Relaxed structures: In0.4375Al0.375Ga0.1875As/AlAs0.8125P0.1875 on GaAs(001)

Each layer is strained to the substrate's lattice, and an alloy is one quasirandom cell.

A superlattice of the two layers (Al35As44Ga4In9P4), relaxed in r2SCAN:
96
Lattice="7.9917 0 0 0 7.9917 0 0 0 34.9047" pbc="T T T"
Al 4.018 4.048 0.716
Al 7.968 4.013 0.743
Al 4.02 7.935 0.729
In 7.963 7.978 0.789
As 2.006 4.08 2.102
As 5.983 3.992 2.201
As 2.12 7.9 2.23
As 5.862 0.007 2.33
In 2.045 2.034 3.709
Al 5.947 2.035 3.715
Ga 2.039 5.951 3.667
Al 5.966 5.961 3.674
As 0.008 5.984 5.018
As 4.002 5.878 5.137
As 7.896 1.993 5.166
As 4.096 2.105 5.304
In 7.982 4.044 6.747
In 4.007 7.932 6.747
In 7.984 7.928 6.742
Al 4.006 4.052 6.752
As 2.105 4.088 8.268
As 5.885 4.103 8.282
As 1.999 7.898 8.385
As 5.996 7.893 8.4
Ga 2.035 5.956 9.849
Ga 5.963 5.959 9.846
In 2.037 2.034 9.862
In 5.954 2.038 9.86
As 7.982 5.873 11.221
As 4.013 5.984 11.346
As -0.001 2.112 11.439
As 3.996 1.995 11.564
In 7.967 7.926 12.83
Al 4.015 4.047 12.874
Al 7.972 4.057 12.86
Al 4.018 7.932 12.867
As 1.993 4.121 14.248
As 5.997 4.025 14.338
As 2.085 7.875 14.327
As 5.903 7.977 14.42
In 2.002 2.022 15.784
Al 5.986 2.021 15.792
Ga 2.009 5.977 15.829
Al 5.985 5.982 15.823
As 7.989 5.992 17.241
As 4.092 2.015 17.326
As 7.893 2.004 17.318
As 4.002 5.979 17.268
Al 4.009 4.011 18.719
Al 7.976 4.021 18.706
Al 4.01 7.981 18.69
Al 7.977 7.97 18.697
As 1.995 4.007 20.118
As 2.001 7.983 20.104
As 5.99 7.965 20.137
As 5.995 4.025 20.152
Al 1.993 1.997 21.522
Al 5.998 1.997 21.53
Al 2.033 5.998 21.563
Al 5.957 5.998 21.597
As 3.993 1.998 22.937
P 3.986 5.996 22.947
As 0.002 1.997 22.96
As 0.008 5.997 22.969
Al 3.993 4.037 24.32
Al 3.992 7.953 24.321
Al 0.002 0.001 24.389
Al 0.002 3.997 24.388
As 2.022 4.002 25.78
As 5.969 4.003 25.777
As 2.021 7.988 25.778
As 5.969 7.987 25.774
Al 2.048 1.997 27.196
Al 5.943 1.997 27.196
Al 2.042 5.997 27.205
Al 5.949 5.997 27.206
As 0.002 1.997 28.579
P 3.993 1.991 28.569
As 0.001 5.997 28.581
P 3.994 6.001 28.574
Al 3.993 0.003 29.918
Al 3.992 3.993 29.888
Al 0.003 4.001 30
Al 0.003 7.988 30.007
As 5.965 0 31.382
As 2.041 4.004 31.369
As 5.95 3.997 31.353
As 2.026 7.985 31.398
Al 2.028 2.01 32.796
Al 5.963 2.011 32.787
Al 2.072 5.982 32.827
Al 5.923 5.982 32.791
As 7.973 5.905 34.124
As 7.988 2.086 34.158
P 4.019 5.995 34.227
As 3.999 1.993 34.258
